Relaxed crystal structures

Bi2CuCoO6 (I4/m), relaxed in r2SCAN+U+rVV10:
{"group": "I4/m", "cell": {"a": 5.445, "c": 7.648}, "sites": [["Bi", "4d", 0, 0.5, 0.25], ["Cu", "2a", 0, 0, 0], ["Co", "2b", 0, 0, 0.5], ["O", "4e", 0, 0, 0.2544], ["O", "8h", 0.189, 0.3069, 0]]}

Bi2CuCoO6 (P21/c), relaxed in r2SCAN+U+rVV10:
{"group": "P2_1/n", "cell": {"a": 5.34, "b": 5.653, "c": 7.602, "beta": 90}, "sites": [["Bi", "4e", 0.9885, 0.0607, 0.2503], ["Cu", "2c", 0.5, 0, 0.5], ["Co", "2b", 0.5, 0, 0], ["O", "4e", 0.1043, 0.4648, 0.2493], ["O", "4e", 0.6906, 0.3051, 0.0466], ["O", "4e", 0.6885, 0.304, 0.4522]]}

Bi2CuCoO6 (P21/m), relaxed in r2SCAN+U+rVV10:
{"group": "P2_1/m", "cell": {"a": 5.41, "b": 5.623, "c": 8.844, "beta": 102.12}, "sites": [["Co", "2a", 0, 0, 0], ["Cu", "2e", 0.4951, 0.25, 0.0036], ["O", "2e", 0.146, 0.25, 0.1376], ["O", "2e", 0.1258, 0.75, 0.1385], ["O", "4f", 0.7074, 0.002, 0.0865], ["Bi", "2e", 0.963, 0.25, 0.3363], ["Bi", "2e", 0.4321, 0.75, 0.3433], ["O", "4f", 0.2367, 0.0015, 0.4496]]}

Bi2CuCoO6 (C2/c), relaxed in r2SCAN+U+rVV10:
{"group": "C2/c", "cell": {"a": 18.452, "b": 5.548, "c": 5.364, "beta": 116.01}, "sites": [["Co", "4e", 0, 0.13, 0.25], ["Cu", "4e", 0, 0.6289, 0.25], ["O", "8f", 0.057, 0.8739, 0.1655], ["O", "8f", 0.0675, 0.3861, 0.2421], ["Bi", "8f", 0.173, 0.2572, 0.1382], ["O", "8f", 0.2457, 0.4974, 0.4989]]}

Bi2CuCoO6 (P1), relaxed in r2SCAN+U+rVV10:
{"group": "P1", "cell": {"a": 5.466, "b": 5.476, "c": 5.476, "alpha": 119.12, "beta": 91.45, "gamma": 119.12}, "sites": [["Bi", "1a", 0, 0, 0], ["Bi", "1a", 0.4925, 0.0004, 0.5072], ["Cu", "1a", 0.165, 0.4466, 0.722], ["Co", "1a", 0.6744, 0.4531, 0.2275], ["O", "1a", 0.3782, 0.9381, 0.8986], ["O", "1a", 0.383, 0.3539, 0.4496], ["O", "1a", 0.3849, 0.4782, 0.0385], ["O", "1a", 0.8795, 0.3594, 0.4016], ["O", "1a", 0.8804, 0.4808, 0.94], ["O", "1a", 0.8856, 0.9474, 0.5344]]}

Bi2CuCoO6 (Cm), relaxed in r2SCAN+U+rVV10:
{"group": "Im", "cell": {"a": 5.601, "b": 5.542, "c": 7.737, "beta": 90.72}, "sites": [["Bi", "2a", 0.03, 0.5, 0], ["Bi", "2a", 0.4748, 0, -0.0366], ["Co", "2a", -0.0556, 0, 0.2591], ["Cu", "2a", -0.0583, 0, 0.7735], ["O", "2a", 0.8941, 0, 0.0283], ["O", "2a", 0.9272, 0, 0.5211], ["O", "4b", 0.1681, 0.2695, 0.2705], ["O", "4b", 0.6867, 0.2545, 0.306]]}

Bi2CuCoO6 (P-1), relaxed in r2SCAN+U+rVV10:
{"group": "P-1", "cell": {"a": 10.762, "b": 5.622, "c": 8.658, "alpha": 80.38, "beta": 83.17, "gamma": 90.08}, "sites": [["Co", "2i", 0.1109, 0.12, 0.0176], ["Co", "2i", 0.1131, 0.6217, 0.0156], ["Cu", "2i", 0.3563, 0.3714, 0.0199], ["Cu", "2i", 0.3641, 0.8732, 0.0078], ["O", "2i", 0.9406, 0.0977, 0.111], ["O", "2i", 0.9411, 0.5954, 0.1105], ["O", "2i", 0.1577, 0.3369, 0.1472], ["O", "2i", 0.1446, 0.8355, 0.1552], ["O", "2i", 0.42, 0.0923, 0.1282], ["O", "2i", 0.4178, 0.5935, 0.1297], ["O", "2i", 0.7132, 0.3522, 0.0889], ["O", "2i", 0.7153, 0.852, 0.085], ["Bi", "2i", 0.0116, 0.2908, 0.3417], ["Bi", "2i", 0.2613, 0.7915, 0.3403], ["Bi", "2i", 0.5029, 0.2866, 0.3592], ["Bi", "2i", 0.7767, 0.7862, 0.3564], ["O", "2i", 0.1345, 0.022, 0.4636], ["O", "2i", 0.1347, 0.4967, 0.463], ["O", "2i", 0.6221, -0.0073, 0.4587], ["O", "2i", 0.6226, 0.5252, 0.4603]]}

Bi2CuCoO6 (P21/m), relaxed in r2SCAN+U+rVV10:
{"group": "P2_1/m", "cell": {"a": 5.611, "b": 5.542, "c": 8.45, "beta": 101.21}, "sites": [["Cu", "2b", 0.5, 0, 0], ["Co", "2e", 0.0065, 0.25, -0.0091], ["O", "4f", 0.1251, 0.0087, 0.1495], ["O", "2e", 0.7084, 0.25, 0.0736], ["O", "2e", 0.7038, 0.75, 0.0893], ["Bi", "2e", 0.989, 0.25, 0.3416], ["Bi", "2e", 0.4356, 0.75, 0.3561], ["O", "4f", 0.2621, 0.0037, 0.5003]]}

Bi2CuCoO6 (C2/m), relaxed in r2SCAN+U+rVV10:
{"group": "C2/m", "cell": {"a": 17.793, "b": 5.624, "c": 5.398, "beta": 102.47}, "sites": [["Co", "4g", 0, 0.2495, 0], ["Cu", "2c", 0, 0, 0.5], ["Cu", "2d", 0, 0.5, 0.5], ["O", "4i", 0.0691, 0, 0.1449], ["O", "4i", 0.0682, 0.5, 0.1331], ["O", "8j", 0.0432, 0.2489, 0.7084], ["Bi", "4i", 0.1673, 0, 0.9619], ["Bi", "4i", 0.1725, 0.5, 0.4341], ["O", "8j", 0.2241, 0.2485, 0.2361]]}

Bi2CuCoO6 (Pnma), relaxed in r2SCAN+U+rVV10:
{"group": "Pnma", "cell": {"a": 5.409, "b": 5.623, "c": 17.293}, "sites": [["Co", "4a", 0, 0, 0], ["Cu", "4c", 0.4937, 0.25, 0.0019], ["O", "4c", 0.0988, 0.25, 0.0689], ["O", "4c", 0.0784, 0.75, 0.0691], ["O", "8d", 0.6777, 0.0018, 0.0433], ["Bi", "4c", 0.8467, 0.25, 0.1684], ["Bi", "4c", 0.3133, 0.75, 0.1713], ["O", "8d", 0.0797, -0.0012, 0.2248]]}

Bi2CuCoO6 (P-1), relaxed in r2SCAN+U+rVV10:
{"group": "P-1", "cell": {"a": 5.42, "b": 5.499, "c": 8.357, "alpha": 91.54, "beta": 92.45, "gamma": 93.76}, "sites": [["Bi", "2i", 0.0114, 0.0477, 0.2192], ["Bi", "2i", 0.511, 0.4518, 0.7098], ["Co", "1d", 0.5, 0, 0], ["Cu", "1c", 0, 0.5, 0], ["Cu", "1f", 0.5, 0, 0.5], ["Co", "1g", 0, 0.5, 0.5], ["O", "2i", 0.8427, 0.4304, 0.2824], ["O", "2i", 0.3882, 0.1047, 0.7892], ["O", "2i", 0.8422, 0.1795, 0.9798], ["O", "2i", 0.2972, 0.3433, 0.103], ["O", "2i", 0.2303, 0.7669, 0.4036], ["O", "2i", 0.6778, 0.7077, 0.5394]]}

Bi2CuCoO6 (Cm), relaxed in r2SCAN+U+rVV10:
{"group": "Cm", "cell": {"a": 12.797, "b": 5.512, "c": 3.895, "beta": 97.74}, "sites": [["Bi", "2a", 0, 0, 0], ["Bi", "2a", 0.3404, 0, 0.4414], ["Cu", "2a", 0.5851, 0, 0.3883], ["Co", "2a", 0.7519, 0, 0.0366], ["O", "4b", 0.1705, 0.2782, 0.2229], ["O", "4b", 0.3456, 0.2689, 0.9389], ["O", "4b", 0.4942, 0.2309, 0.501]]}

Bi2CoGaO6 (P21/c), no spin, relaxed in r2SCAN+U+rVV10:
{"group": "P2_1/n", "cell": {"a": 5.356, "b": 5.461, "c": 7.625, "beta": 90.08}, "sites": [["Bi", "4e", 0.9936, 0.0467, 0.2516], ["Ga", "2c", 0.5, 0, 0.5], ["Co", "2b", 0.5, 0, 0], ["O", "4e", 0.0775, 0.4812, 0.2535], ["O", "4e", 0.7018, 0.2897, 0.0371], ["O", "4e", 0.7107, 0.2935, 0.4609]]}

Bi2CoGaO6 (P21/m), no spin, relaxed in r2SCAN+U+rVV10:
{"group": "P2_1/m", "cell": {"a": 5.061, "b": 5.784, "c": 8.736, "beta": 97.6}, "sites": [["Co", "2a", 0, 0, 0], ["Ga", "2e", 0.4964, 0.25, 0.0124], ["O", "2e", 0.1706, 0.25, 0.1216], ["O", "2e", 0.1924, 0.75, 0.1149], ["O", "4f", 0.7006, -0.0041, 0.1158], ["Bi", "2e", 0.9535, 0.25, 0.3386], ["Bi", "2e", 0.4777, 0.75, 0.346], ["O", "4f", 0.2388, 0.0019, 0.4388]]}

Bi2CuCoO6 (P1), relaxed in r2SCAN+U+rVV10:
{"group": "P1", "cell": {"a": 4.966, "b": 5.744, "c": 8.859, "alpha": 89.7, "beta": 96.05, "gamma": 89.78}, "sites": [["Co", "1a", 0, 0, 0], ["Co", "1a", 0.4966, 0.2438, 0.0085], ["Cu", "1a", -0.0008, 0.4975, 0.0018], ["Cu", "1a", 0.5034, 0.7462, 0.9905], ["O", "1a", 0.1784, 0.241, 0.1192], ["O", "1a", 0.1926, 0.7555, 0.1149], ["O", "1a", 0.6937, -0.0039, 0.1147], ["O", "1a", 0.6811, 0.4875, 0.1192], ["O", "1a", 0.8316, 0.759, 0.8793], ["O", "1a", 0.794, 0.2432, 0.8895], ["O", "1a", 0.3068, 0.0075, 0.8868], ["O", "1a", 0.3162, 0.4833, 0.8844], ["Bi", "1a", 0.9651, 0.2315, 0.3354], ["Bi", "1a", 0.0352, 0.739, 0.6642], ["Bi", "1a", 0.4741, 0.7317, 0.3362], ["Bi", "1a", 0.5241, 0.2373, 0.6652], ["O", "1a", 0.3253, 0.0489, 0.423], ["O", "1a", 0.145, 0.5506, 0.4183], ["O", "1a", 0.8584, 1.0604, 0.5822], ["O", "1a", 0.6735, 0.5597, 0.5823]]}

Bi2CuCoO6 (P21/m), relaxed in HSE06+D3:
{"group": "P2_1/m", "cell": {"a": 5.357, "b": 5.579, "c": 8.833, "beta": 102.02}, "sites": [["Co", "2a", 0, 0, 0], ["Cu", "2e", 0.4962, 0.25, 0.0038], ["O", "2e", 0.1437, 0.25, 0.1369], ["O", "2e", 0.1337, 0.75, 0.136], ["O", "4f", 0.7053, 0.0004, 0.0872], ["Bi", "2e", 0.9633, 0.25, 0.3356], ["Bi", "2e", 0.4323, 0.75, 0.3431], ["O", "4f", 0.2355, 0.0013, 0.4471]]}

Bi2CuCoO6 (P1), relaxed in HSE06+D3:
{"group": "P1", "cell": {"a": 4.93, "b": 5.704, "c": 8.805, "alpha": 89.05, "beta": 96.08, "gamma": 89.79}, "sites": [["Co", "1a", 0, 0, 0], ["Co", "1a", 0.4969, 0.244, 0.008], ["Cu", "1a", -0.0005, 0.4974, 0.0015], ["Cu", "1a", 0.503, 0.7472, 0.9908], ["O", "1a", 0.179, 0.2392, 0.1187], ["O", "1a", 0.1924, 0.7539, 0.1142], ["O", "1a", 0.6934, -0.0056, 0.1135], ["O", "1a", 0.6819, 0.4866, 0.1177], ["O", "1a", 0.8322, 0.7611, 0.8792], ["O", "1a", 0.7943, 0.2453, 0.8893], ["O", "1a", 0.3065, 0.0089, 0.8868], ["O", "1a", 0.316, 0.4863, 0.8842], ["Bi", "1a", 0.9665, 0.229, 0.3359], ["Bi", "1a", 0.0367, 0.7469, 0.6656], ["Bi", "1a", 0.4753, 0.7298, 0.3376], ["Bi", "1a", 0.5241, 0.2448, 0.6661], ["O", "1a", 0.3187, 0.0383, 0.4253], ["O", "1a", 0.1544, 0.5398, 0.4202], ["O", "1a", 0.8575, 0.0685, 0.5841], ["O", "1a", 0.6763, 0.5673, 0.584]]}

Bi2CuCoO6 (P21/c), relaxed in r2SCAN+U+rVV10:
{"group": "P2_1/c", "cell": {"a": 9.101, "b": 10.997, "c": 4.969, "beta": 93.87}, "sites": [["Bi", "4e", 0.0082, 0.1454, 0.114], ["Bi", "4e", 0.3301, 0.6194, 0.0326], ["Cu", "4e", 0.342, 0.049, 0.0423], ["Co", "4e", 0.3169, 0.1842, 0.5221], ["O", "4e", 0.0796, 0.6779, 0.9944], ["O", "4e", 0.1897, 0.2147, 0.8068], ["O", "4e", 0.2297, 0.0469, 0.3436], ["O", "4e", 0.2561, 0.5929, 0.4278], ["O", "4e", 0.4266, 0.1852, 0.1985], ["O", "4e", 0.4319, 0.0604, 0.7219]]}

Bi2CuCoO6 (P21/c), relaxed in HSE06+D3:
{"group": "P2_1/c", "cell": {"a": 9.043, "b": 10.892, "c": 4.937, "beta": 93.9}, "sites": [["Bi", "4e", 0.008, 0.1457, 0.1145], ["Bi", "4e", 0.3307, 0.62, 0.0341], ["Cu", "4e", 0.3414, 0.0487, 0.0416], ["Co", "4e", 0.3168, 0.1842, 0.52], ["O", "4e", 0.0797, 0.678, 0.996], ["O", "4e", 0.1901, 0.2144, 0.805], ["O", "4e", 0.2304, 0.0462, 0.3424], ["O", "4e", 0.2567, 0.5938, 0.4282], ["O", "4e", 0.4262, 0.1847, 0.1974], ["O", "4e", 0.4313, 0.0597, 0.722]]}
